Relaxed structures from a DFT study of Ta on Co's site at the prismatic ⟨a⟩ edge dislocation in Co (P63/mmc)

They can include metastable forms and reference structures, such as a clean host or a free molecule. Learned potentials proposed many of the starting structures, and made any amorphous part.

The defect in the dipole's cell (Co647Ta, net moment 1068.4 μB), relaxed in RPBE with the first 414 atoms held:
648
Lattice="34.2018 0 0 1.196 26.1624 0 0 0 8.156" pbc="T T T"
Co 30.947 1.248 0.001
Co 15.282 1.448 0.001
Co 33.582 1.363 0.001
Co 2.027 1.491 0.001
Co 4.681 1.609 0.001
Co 12.645 1.569 0.001
Co 7.336 1.68 0.001
Co 10.004 1.654 0.001
Co 29.584 3.343 0.001
Co 19.279 3.416 0.001
Co 32.184 3.433 0.001
Co 0.604 3.548 0.001
Co 16.681 3.523 0.001
Co 14.055 3.643 0.001
Co 3.256 3.677 0.001
Co 5.948 3.788 0.001
Co 8.689 3.794 0.001
Co 11.393 3.764 0.001
Co 20.625 5.539 0.001
Co 23.17 5.476 0.001
Co 25.712 5.454 0
Co 28.258 5.478 0
Co 30.814 5.542 0
Co 18.069 5.632 0.001
Co 33.387 5.639 0
Co 15.489 5.74 0.001
Co 1.791 5.756 0
Co 4.462 5.893 0
Co 12.86 5.859 0.001
Co 7.307 5.96 0.001
Co 10.089 5.976 0.001
Co 24.451 7.643 0
Co 26.961 7.641 0
Co 21.945 7.691 0.001
Co 29.471 7.686 0
Co 19.448 7.778 0.001
Co 31.973 7.774 0
Co 16.964 7.889 0.001
Co 34.456 7.896 0.001
Co 14.511 8.026 0.001
Co 2.693 8.055 0.001
Co 12.108 8.194 0.001
Co 5.075 8.252 0.001
Co 7.418 8.374 0.002
Co 9.756 8.363 0.001
Co 25.699 9.824 0
Co 28.177 9.848 0
Co 20.755 9.941 0.001
Co 23.222 9.857 0
Co 30.647 9.928 0
Co 33.101 10.05 0.001
Co 18.301 10.056 0.001
Co 1.332 10.203 0.001
Co 15.864 10.191 0.001
Co 13.442 10.341 0.001
Co 3.75 10.373 0.001
Co 6.172 10.517 0.001
Co 11.025 10.488 0.001
Co 8.597 10.565 0.001
Co 31.811 12.207 0.001
Co 17.148 12.363 0.001
Co 34.24 12.359 0.001
Co 2.466 12.515 0.001
Co 14.72 12.501 0.001
Co 4.905 12.645 0.001
Co 12.286 12.629 0.001
Co 7.365 12.718 0.001
Co 9.833 12.71 0.001
Co 32.974 14.515 0.001
Co 1.202 14.665 0.001
Co 3.648 14.791 0.001
Co 13.531 14.785 0.001
Co 6.114 14.875 0.001
Co 8.594 14.902 0.001
Co 11.071 14.87 0.001
Co 34.119 16.813 0.001
Co 2.369 16.935 0.001
Co 4.845 17.024 0.001
Co 12.322 17.026 0.001
Co 7.337 17.072 0.001
Co 9.833 17.072 0.001
Co 1.031 19.062 0.001
Co 3.535 19.158 0.001
Co 6.054 19.223 0.001
Co 8.577 19.248 0.001
Co 11.097 19.229 0.001
Co 13.61 19.169 0.001
Co 2.163 21.256 0.001
Co 4.732 21.344 0.001
Co 7.291 21.399 0.001
Co 9.845 21.406 0.001
Co 12.396 21.365 0.001
Co 34.966 23.315 0.001
Co 3.377 23.429 0.001
Co 5.975 23.517 0.001
Co 11.141 23.542 0.001
Co 13.726 23.47 0.001
Co 8.561 23.56 0.001
Co 33.546 25.354 0.001
Co 1.986 25.481 0.001
Co 15.089 25.548 0.001
Co 4.62 25.599 0.001
Co 12.473 25.646 0.001
Co 7.243 25.683 0.001
Co 9.857 25.705 0.001
Co 32.291 0.679 2.04
Co 0.731 0.806 2.04
Co 3.376 0.924 2.04
Co 13.939 0.867 2.04
Co 6.025 1.021 2.04
Co 8.662 1.047 2.04
Co 11.309 0.97 2.04
Co 30.901 2.732 2.04
Co 17.96 2.802 2.04
Co 33.513 2.845 2.04
Co 15.352 2.922 2.04
Co 1.942 2.969 2.04
Co 12.724 3.042 2.04
Co 4.597 3.087 2.04
Co 10.064 3.137 2.04
Co 7.308 3.195 2.04
Co 21.884 4.802 2.04
Co 24.435 4.759 2.039
Co 26.988 4.764 2.04
Co 29.547 4.817 2.04
Co 19.329 4.884 2.04
Co 32.116 4.905 2.04
Co 0.498 5.011 2.04
Co 16.766 4.986 2.04
Co 3.113 5.12 2.04
Co 14.178 5.092 2.04
Co 5.794 5.2 2.04
Co 8.76 5.176 2.04
Co 11.54 5.184 2.04
Co 23.183 6.936 2.039
Co 25.704 6.915 2.039
Co 28.227 6.94 2.039
Co 20.671 6.998 2.04
Co 30.746 7.003 2.039
Co 18.172 7.089 2.04
Co 33.251 7.098 2.04
Co 1.523 7.213 2.04
Co 15.695 7.195 2.04
Co 3.937 7.349 2.04
Co 13.263 7.314 2.04
Co 10.896 7.438 2.04
Co 6.281 7.463 2.041
Co 8.582 7.479 2.041
Co 21.96 9.141 2.04
Co 24.448 9.093 2.039
Co 26.944 9.091 2.039
Co 29.437 9.137 2.039
Co 19.489 9.227 2.04
Co 31.914 9.225 2.04
Co 17.037 9.339 2.04
Co 34.367 9.346 2.04
Co 2.593 9.495 2.04
Co 14.605 9.47 2.04
Co 12.192 9.616 2.04
Co 5.001 9.655 2.04
Co 9.791 9.741 2.04
Co 7.399 9.761 2.041
Co 30.635 11.369 2.039
Co 18.31 11.501 2.04
Co 33.081 11.494 2.04
Co 1.31 11.644 2.04
Co 15.879 11.634 2.04
Co 3.734 11.798 2.04
Co 13.454 11.774 2.04
Co 6.161 11.919 2.04
Co 11.028 11.897 2.04
Co 8.596 11.958 2.04
Co 34.246 13.8 2.04
Co 14.705 13.942 2.04
Co 2.472 13.952 2.04
Co 4.911 14.076 2.04
Co 7.362 14.142 2.04
Co 9.819 14.136 2.04
Co 12.267 14.062 2.04
Co 1.183 16.109 2.04
Co 3.635 16.233 2.04
Co 13.528 16.227 2.04
Co 6.105 16.314 2.04
Co 8.584 16.34 2.04
Co 11.061 16.309 2.04
Co 2.308 18.386 2.04
Co 4.811 18.475 2.04
Co 7.321 18.523 2.04
Co 9.83 18.522 2.04
Co 12.336 18.475 2.04
Co 35.093 20.521 2.04
Co 3.465 20.619 2.04
Co 13.654 20.628 2.04
Co 6.022 20.685 2.04
Co 8.568 20.71 2.04
Co 11.11 20.689 2.04
Co 2.094 22.727 2.04
Co 4.695 22.818 2.04
Co 12.416 22.836 2.04
Co 7.276 22.873 2.04
Co 9.846 22.879 2.04
Co 34.897 24.797 2.04
Co 3.33 24.912 2.04
Co 5.953 25.005 2.04
Co 8.555 25.049 2.04
Co 11.148 25.03 2.04
Co 13.756 24.95 2.04
Co 30.947 1.248 4.079
Co 15.282 1.448 4.079
Co 33.582 1.363 4.079
Co 2.027 1.491 4.079
Co 4.681 1.609 4.079
Co 12.645 1.569 4.079
Co 7.336 1.68 4.079
Co 10.004 1.654 4.079
Co 29.584 3.343 4.079
Co 19.279 3.416 4.079
Co 32.184 3.433 4.079
Co 0.604 3.548 4.078
Co 16.681 3.523 4.079
Co 14.055 3.643 4.079
Co 3.256 3.677 4.079
Co 5.948 3.788 4.079
Co 8.689 3.794 4.079
Co 11.393 3.764 4.079
Co 20.625 5.539 4.079
Co 23.17 5.476 4.079
Co 25.712 5.454 4.078
Co 28.258 5.478 4.078
Co 30.814 5.542 4.078
Co 18.069 5.632 4.079
Co 33.387 5.639 4.078
Co 15.489 5.74 4.079
Co 1.791 5.756 4.078
Co 4.462 5.893 4.078
Co 12.86 5.859 4.079
Co 7.307 5.96 4.079
Co 10.089 5.976 4.079
Co 24.451 7.643 4.078
Co 26.961 7.641 4.078
Co 21.945 7.691 4.079
Co 29.471 7.686 4.078
Co 19.448 7.778 4.079
Co 31.973 7.774 4.078
Co 16.964 7.889 4.079
Co 34.456 7.897 4.079
Co 14.511 8.026 4.079
Co 2.693 8.055 4.079
Co 12.108 8.194 4.079
Co 5.075 8.252 4.079
Co 7.418 8.374 4.08
Co 9.756 8.363 4.079
Co 25.699 9.824 4.078
Co 28.177 9.848 4.078
Co 20.755 9.941 4.079
Co 23.222 9.857 4.078
Co 30.647 9.928 4.078
Co 33.101 10.05 4.079
Co 18.301 10.056 4.079
Co 1.332 10.203 4.079
Co 15.864 10.191 4.079
Co 13.442 10.341 4.079
Co 3.75 10.373 4.079
Co 6.172 10.517 4.079
Co 11.025 10.488 4.079
Co 8.597 10.565 4.079
Co 31.811 12.207 4.079
Co 17.148 12.363 4.079
Co 34.24 12.359 4.079
Co 2.466 12.515 4.079
Co 14.72 12.501 4.079
Co 4.905 12.645 4.079
Co 12.286 12.629 4.079
Co 7.365 12.718 4.079
Co 9.833 12.71 4.079
Co 32.974 14.515 4.079
Co 1.202 14.665 4.079
Co 3.648 14.791 4.079
Co 13.531 14.785 4.079
Co 6.114 14.875 4.079
Co 8.594 14.902 4.079
Co 11.071 14.87 4.079
Co 34.119 16.813 4.079
Co 2.369 16.935 4.079
Co 4.845 17.024 4.079
Co 12.322 17.026 4.079
Co 7.337 17.072 4.079
Co 9.833 17.072 4.079
Co 1.031 19.062 4.079
Co 3.535 19.158 4.079
Co 6.054 19.223 4.079
Co 8.577 19.248 4.079
Co 11.097 19.229 4.079
Co 13.61 19.169 4.079
Co 2.163 21.256 4.079
Co 4.732 21.344 4.079
Co 7.291 21.399 4.079
Co 9.845 21.406 4.079
Co 12.396 21.365 4.079
Co 34.966 23.315 4.079
Co 3.377 23.429 4.079
Co 5.975 23.517 4.079
Co 11.141 23.542 4.079
Co 13.726 23.47 4.079
Co 8.561 23.56 4.079
Co 33.546 25.354 4.079
Co 1.986 25.481 4.079
Co 15.089 25.548 4.079
Co 4.62 25.599 4.079
Co 12.473 25.646 4.079
Co 7.243 25.683 4.079
Co 9.857 25.705 4.079
Co 32.291 0.679 6.118
Co 0.731 0.806 6.118
Co 3.376 0.924 6.118
Co 13.939 0.867 6.118
Co 6.025 1.021 6.118
Co 8.662 1.047 6.118
Co 11.309 0.97 6.118
Co 30.901 2.732 6.118
Co 17.96 2.802 6.118
Co 33.513 2.845 6.118
Co 15.352 2.922 6.118
Co 1.942 2.969 6.118
Co 12.724 3.042 6.118
Co 4.597 3.087 6.118
Co 10.064 3.137 6.118
Co 7.308 3.195 6.118
Co 21.884 4.802 6.118
Co 24.435 4.759 6.117
Co 26.988 4.764 6.118
Co 29.547 4.817 6.118
Co 19.329 4.884 6.118
Co 32.116 4.905 6.118
Co 0.498 5.011 6.118
Co 16.766 4.986 6.118
Co 3.113 5.12 6.118
Co 14.178 5.092 6.118
Co 5.794 5.2 6.118
Co 8.76 5.176 6.118
Co 11.54 5.184 6.118
Co 23.183 6.936 6.117
Co 25.704 6.915 6.117
Co 28.227 6.94 6.117
Co 20.671 6.998 6.118
Co 30.746 7.003 6.117
Co 18.172 7.089 6.118
Co 33.251 7.098 6.118
Co 1.523 7.213 6.118
Co 15.695 7.195 6.118
Co 3.937 7.349 6.118
Co 13.263 7.314 6.118
Co 10.896 7.438 6.118
Co 6.281 7.463 6.119
Co 8.582 7.479 6.119
Co 21.96 9.141 6.118
Co 24.448 9.093 6.117
Co 26.944 9.091 6.117
Co 29.437 9.137 6.117
Co 19.489 9.227 6.118
Co 31.914 9.225 6.118
Co 17.037 9.339 6.118
Co 34.367 9.346 6.118
Co 2.593 9.495 6.118
Co 14.605 9.47 6.118
Co 12.192 9.616 6.118
Co 5.001 9.655 6.118
Co 9.791 9.741 6.118
Co 7.399 9.761 6.119
Co 30.635 11.369 6.117
Co 18.31 11.501 6.118
Co 33.081 11.494 6.118
Co 1.31 11.644 6.118
Co 15.879 11.634 6.118
Co 3.734 11.798 6.118
Co 13.454 11.774 6.118
Co 6.161 11.919 6.118
Co 11.028 11.897 6.118
Co 8.596 11.958 6.118
Co 34.246 13.8 6.118
Co 14.705 13.942 6.118
Co 2.472 13.952 6.118
Co 4.911 14.076 6.118
Co 7.362 14.142 6.118
Co 9.819 14.136 6.118
Co 12.267 14.062 6.118
Co 1.183 16.109 6.118
Co 3.635 16.233 6.118
Co 13.528 16.227 6.118
Co 6.105 16.314 6.118
Co 8.584 16.34 6.118
Co 11.061 16.309 6.118
Co 2.308 18.386 6.118
Co 4.811 18.475 6.118
Co 7.321 18.523 6.118
Co 9.83 18.522 6.118
Co 12.336 18.475 6.118
Co 35.093 20.521 6.118
Co 3.465 20.619 6.118
Co 13.654 20.628 6.118
Co 6.022 20.685 6.118
Co 8.568 20.71 6.118
Co 11.11 20.689 6.118
Co 2.094 22.727 6.118
Co 4.695 22.818 6.118
Co 12.416 22.836 6.118
Co 7.276 22.873 6.118
Co 9.846 22.879 6.118
Co 34.897 24.797 6.118
Co 3.33 24.912 6.118
Co 5.953 25.005 6.118
Co 8.555 25.049 6.118
Co 11.148 25.03 6.118
Co 13.756 24.95 6.118
Co 23.134 1.115 0.001
Co 25.718 1.108 0.001
Co 20.543 1.192 0.001
Co 28.339 1.178 0.002
Co 17.916 1.322 0.002
Co 21.863 3.323 0.001
Co 24.428 3.281 0.001
Co 26.996 3.291 0.001
Co 24.465 12.025 0
Co 26.922 12.022 0
Co 22.015 12.097 0.001
Co 29.372 12.091 0
Co 19.577 12.22 0.001
Co 25.685 14.204 0
Co 23.25 14.255 0.002
Co 20.824 14.383 -0.001
Co 30.547 14.371 0
Co 18.4 14.529 0.001
Co 15.971 14.666 0.001
Co 24.474 16.407 0.003
Co 29.271 16.523 0.001
Co 19.663 16.689 0.002
Co 31.684 16.668 0.001
Co 17.236 16.827 0.001
Co 14.79 16.94 0.001
Co 23.337 18.707 0.048
Co 25.64 18.68 0.014
Co 27.96 18.708 0.002
Co 32.753 18.942 0.001
Co 18.564 18.972 0.001
Co 16.098 19.081 0.001
Co 22.655 20.942 0.021
Co 25.953 20.968 0.018
Co 28.591 20.975 0.003
Co 31.207 21.043 0.001
Co 20.072 21.072 0.001
Co 33.792 21.148 0.001
Co 17.5 21.186 0
Co 14.945 21.288 0.001
Co 27.1 23.048 0.005
Co 21.548 23.114 0.004
Co 29.739 23.106 0.002
Co 18.918 23.25 0.003
Co 32.355 23.201 0.001
Co 16.315 23.371 0.001
Co 23.016 25.128 0
Co 25.625 25.082 0.001
Co 28.305 25.185 0.003
Co 20.349 25.292 0.002
Co 30.927 25.258 0.002
Co 17.712 25.428 0.002
Co 24.422 0.438 2.04
Co 21.821 0.484 2.04
Co 27.047 0.496 2.04
Co 19.198 0.611 2.04
Co 29.664 0.574 2.04
Co 16.57 0.745 2.04
Co 23.136 2.61 2.04
Co 25.712 2.6 2.04
Co 20.557 2.683 2.04
Co 28.303 2.655 2.04
Co 23.212 11.293 2.039
Co 25.69 11.262 2.039
Co 28.17 11.29 2.039
Co 20.75 11.377 2.04
Co 24.446 13.449 2.039
Co 26.915 13.448 2.039
Co 21.989 13.528 2.039
Co 29.373 13.523 2.039
Co 19.554 13.658 2.04
Co 31.812 13.65 2.04
Co 17.13 13.802 2.04
Co 25.664 15.595 2.039
Co 23.237 15.666 2.039
Co 28.095 15.658 2.039
Co 20.819 15.81 2.039
Co 30.518 15.8 2.039
Co 18.402 15.971 2.04
Co 32.943 15.958 2.04
Co 15.973 16.11 2.04
Co 24.481 17.801 2.039
Co 26.82 17.775 2.039
Co 22.115 17.928 2.039
Co 29.172 17.938 2.04
Co 19.734 18.133 2.04
Co 31.569 18.109 2.04
Co 17.298 18.276 2.04
Co 34.023 18.26 2.04
Co 14.825 18.389 2.04
Co 27.174 20.14 2.039
Co 24.301 20.25 2.041
Co 21.379 20.272 2.039
Co 29.883 20.271 2.04
Co 18.773 20.425 2.04
Co 32.514 20.396 2.04
Co 16.201 20.537 2.04
Co 22.895 22.383 2.04
Co 25.701 22.359 2.041
Co 28.398 22.38 2.04
Co 20.217 22.517 2.04
Co 31.053 22.486 2.04
Co 17.592 22.646 2.04
Co 33.683 22.612 2.04
Co 14.997 22.755 2.04
Co 24.308 24.45 2.04
Co 26.985 24.502 2.04
Co 21.644 24.583 2.04
Co 29.626 24.567 2.04
Co 18.998 24.72 2.04
Co 32.26 24.674 2.04
Co 16.371 24.846 2.04
Co 23.336 18.707 4.03
Co 23.134 1.115 4.079
Co 25.718 1.108 4.079
Co 20.543 1.192 4.079
Co 28.339 1.178 4.078
Co 17.916 1.322 4.078
Co 21.863 3.323 4.079
Co 24.428 3.281 4.078
Co 26.996 3.291 4.079
Co 24.465 12.025 4.078
Co 26.922 12.022 4.078
Co 22.015 12.097 4.078
Co 29.372 12.091 4.078
Co 19.577 12.22 4.079
Co 25.684 14.204 4.078
Co 23.25 14.255 4.076
Co 28.118 14.255 4.079
Co 20.824 14.383 4.08
Co 30.547 14.371 4.079
Co 18.4 14.529 4.079
Co 15.971 14.666 4.079
Co 24.474 16.406 4.075
Co 26.867 16.417 4.082
Co 22.074 16.535 4.087
Co 29.271 16.523 4.078
Co 19.663 16.689 4.077
Co 31.684 16.668 4.079
Co 17.236 16.827 4.079
Co 14.79 16.94 4.079
Co 25.639 18.68 4.062
Co 27.959 18.709 4.077
Co 20.981 18.836 4.083
Co 30.325 18.819 4.081
Co 32.753 18.942 4.079
Co 18.564 18.972 4.079
Co 16.098 19.081 4.079
Co 22.652 20.942 4.06
Co 25.956 20.968 4.063
Co 28.592 20.975 4.078
Co 31.208 21.043 4.079
Co 20.072 21.073 4.079
Co 33.792 21.148 4.079
Co 17.5 21.186 4.079
Co 14.945 21.288 4.079
Co 24.301 22.849 4.101
Co 27.101 23.049 4.076
Co 21.548 23.114 4.075
Co 29.739 23.106 4.078
Co 18.917 23.25 4.077
Co 32.355 23.201 4.079
Co 16.315 23.371 4.079
Co 23.016 25.128 4.079
Co 25.625 25.082 4.079
Co 28.305 25.185 4.077
Co 20.349 25.292 4.078
Co 30.927 25.258 4.078
Co 17.712 25.428 4.079
Co 24.423 0.446 6.118
Co 21.821 0.49 6.118
Co 27.053 0.504 6.118
Co 19.194 0.617 6.118
Co 29.666 0.576 6.118
Co 16.568 0.746 6.118
Co 23.136 2.613 6.118
Co 25.712 2.603 6.118
Co 20.556 2.685 6.118
Co 28.305 2.658 6.118
Co 23.212 11.293 6.117
Co 25.691 11.262 6.117
Co 28.17 11.29 6.117
Co 20.75 11.377 6.118
Co 24.445 13.448 6.117
Co 26.916 13.448 6.117
Co 21.988 13.526 6.117
Co 29.372 13.525 6.117
Co 19.555 13.66 6.118
Co 31.812 13.651 6.118
Co 17.13 13.803 6.118
Co 25.665 15.59 6.117
Co 23.233 15.652 6.117
Co 28.094 15.666 6.117
Co 20.818 15.818 6.117
Co 30.516 15.802 6.118
Co 18.402 15.971 6.118
Co 32.943 15.959 6.118
Co 15.973 16.11 6.118
Co 24.463 17.761 6.117
Co 26.798 17.802 6.117
Co 29.162 17.94 6.117
Co 22.137 17.968 6.117
Co 19.738 18.133 6.117
Co 31.566 18.109 6.118
Co 17.299 18.276 6.118
Co 34.022 18.26 6.118
Co 14.826 18.389 6.118
Co 27.212 20.164 6.12
Co 21.36 20.296 6.117
Ta 24.311 20.274 6.116
Co 29.888 20.275 6.118
Co 18.77 20.426 6.118
Co 32.516 20.396 6.118
Co 16.199 20.536 6.118
Co 22.841 22.426 6.118
Co 25.768 22.408 6.118
Co 28.413 22.396 6.118
Co 20.203 22.531 6.118
Co 31.056 22.488 6.118
Co 17.59 22.647 6.118
Co 33.683 22.612 6.118
Co 14.997 22.755 6.118
Co 24.309 24.466 6.118
Co 27.007 24.527 6.118
Co 21.628 24.602 6.118
Co 29.634 24.573 6.118
Co 18.992 24.724 6.118
Co 32.262 24.675 6.118
Co 16.37 24.847 6.118
Co 22.074 16.535 8.148
Co 24.301 22.851 8.135
Co 28.118 14.255 8.155
Co 26.867 16.417 8.151
Co 20.981 18.836 8.152
Co 30.325 18.819 8.155
